Relaxed crystal structures

Ti3SnC (Pm-3m), no spin, relaxed in r2SCAN+rVV10:
{"group": "Pm-3m", "cell": {"a": 4.22}, "sites": [["Ti", "3c", 0, 0.5, 0.5], ["Sn", "1a", 0, 0, 0], ["C", "1b", 0.5, 0.5, 0.5]]}

Ti3PbC (Pm-3m), no spin, relaxed in r2SCAN+rVV10:
{"group": "Pm-3m", "cell": {"a": 4.248}, "sites": [["Ti", "3c", 0, 0.5, 0.5], ["Pb", "1a", 0, 0, 0], ["C", "1b", 0.5, 0.5, 0.5]]}

Ti3PbB (Pm-3m), relaxed in r2SCAN+rVV10:
{"group": "Pm-3m", "cell": {"a": 4.324}, "sites": [["Ti", "3c", 0, 0.5, 0.5], ["Pb", "1a", 0, 0, 0], ["B", "1b", 0.5, 0.5, 0.5]]}
